KAlSeS (P1)

This crystal was derived from KAlS2 (C2/c; itself a constructed crystal) by replacing 50% of the S by Se in an ordered pattern, then rearranging the Se and S atoms into a pattern of space group P1.

HSE06: hybrid DFT (VASP), gave the structure
r2SCAN: meta-GGA DFT (VASP), relaxed for itself
PET-OMAD-S: machine-learned potential, relaxed for itself

Computing times, on virtual CPUs of a shared Intel Xeon server
Method | k-points | One run
HSE06 (VASP) | 2×2×2 | 5 min on 6 CPUs
r2SCAN (VASP) | 4×4×4 | 5.4 min on 6 CPUs
TM (VASP) | 4×4×4 | 5.3 min on 4 CPUs
PBE0 (VASP) | 2×2×2 | 3.2 min on 8 CPUs
PET-OMAD-S | n/a | under 1 s on 1 CPU
One run is the wall time to compute the 16-atom cell from scratch, at fixed geometry with those k-points, plus any analysis of its bands, orbitals and charges, which differs between methods. Semilocal runs correct the energies, forces and stresses of HSE06 (VASP) for a coarse k-mesh, and a single run's time leaves them out.

The formation energy's elemental references include the S8 molecule. The HSE06 k-mesh is coarse, which can put its gap about 0.05 eV off.

Property | HSE06 | r2SCAN | PET-OMAD-S
Band gap (eV) | 4.06 | 3.66 | n/a
Formation energy (eV/atom) | −1.346 | −1.414 | −1.195
Volume per atom (Å³) | 29.32 | 28.45 | 27.64
Bulk modulus (GPa) | n/a | n/a | 17
Harmonic-mean electron mass (m_e) | n/a | 0.312 | n/a
Harmonic-mean hole mass (m_e) | n/a | 1.55 | n/a

In HSE06 the gap is nearly direct in this ordered cell.

At 0 K, PET-OMAD-S finds no imaginary vibration at the zone centre.

The crystal is triclinic (P1). Its primitive cell in extended XYZ format, in Å:
16
Lattice="1.1372 -5.565 5.2097 1.1235 5.5122 5.1569 -8.1752 0.0096 -0.02" pbc="T T T"
Al -4.823 0.088 1.267
Al 0.406 0.002 6.469
Al -6.308 -0.069 3.774
Al -1.051 -0.118 9.055
Se -1.796 4.252 5.878
Se -5.873 -1.298 5.788
Se -0.036 1.2 4.461
Se 0.839 1.237 8.462
S -3.98 -4.425 4.499
S -6.633 -1.137 1.822
S -1.372 -1.219 7.115
S -4.523 1.193 3.215
K -3.831 1.545 6.529
K 0.311 -4.068 6.534
K -6.252 4.003 3.865
K -2.393 -1.532 4.039